Relaxed structures: P63/mmc Sr(10-11) on P-3m1 CaZn2As2(10-11)

1 cell of Sr(10-11) on 1 of CaZn2As2(10-11), with [1-210] along [1-210]; the film is strained by −2.2% and −3.3% in the plane and +1.5% along its normal. The learned potential PET-MAD placed the film on the substrate, for up to three pairs of terminations. DFT then relaxed up to 6 Å on each side of the interface, with the rest of the substrate held and the rest of the film rigid, and the same atoms of each slab alone.

The interface (As14Ca7Sr8Zn14), relaxed in r2SCAN+rVV10:
43
Lattice="4.1336 0 0 -2.0668 7.8292 0 0 0 46.08" pbc="T T F"
Zn -0.004 2.436 6.928
As 2.062 3.704 7.047
Ca -0.009 5.819 7.37
As -0.009 0.099 7.493
Zn 2.06 1.232 8.397
Zn 2.067 4.061 9.549
As -0.003 5.314 10.278
Ca 2.063 7.471 10.518
As 2.064 1.788 10.801
Zn 0 3.026 11.464
Zn 0 5.731 12.757
As 2.067 6.963 13.465
Ca 2.067 1.282 13.703
As 0 3.43 13.94
Zn 2.067 4.662 14.648
Zn 2.067 7.367 15.941
As 2.067 0.77 16.649
Ca 0 2.919 16.886
As 2.067 5.067 17.124
Zn 0 6.299 17.832
Zn 2.067 1.175 19.125
As 0 2.407 19.833
Ca 2.067 4.556 20.07
As 0 6.704 20.307
Zn 0 0.107 21.015
Zn 0 2.812 22.308
As 2.068 4.013 23.076
Ca 0 6.143 23.329
As -0.002 0.508 23.43
Zn 2.065 1.719 24.243
Zn 2.071 4.381 25.568
Ca 2.069 7.774 26.187
As 0.004 5.662 26.452
As 2.063 2.089 26.744
Zn -0.002 2.171 28.331
Sr 2.065 4.59 28.681
Sr 2.068 0.131 29.425
Sr 0.005 2.713 31.915
Sr 2.072 6.393 32.697
Sr 2.087 1.03 35.414
Sr 0.013 4.705 35.874
Sr 2.087 7.115 38.685
Sr 2.075 2.99 39.13

The strained slab of P63/mmc Sr(10-11) alone (Sr8), relaxed in r2SCAN+rVV10:
8
Lattice="4.1336 0 0 -2.0668 7.8292 0 0 0 24" pbc="T T F"
Sr 2.078 4.461 6.848
Sr 2.086 0.338 7.28
Sr 0.014 2.74 10.105
Sr 2.084 6.427 10.551
Sr 2.087 1.038 13.437
Sr 0.013 4.714 13.896
Sr 2.087 7.124 16.707
Sr 2.075 2.999 17.152
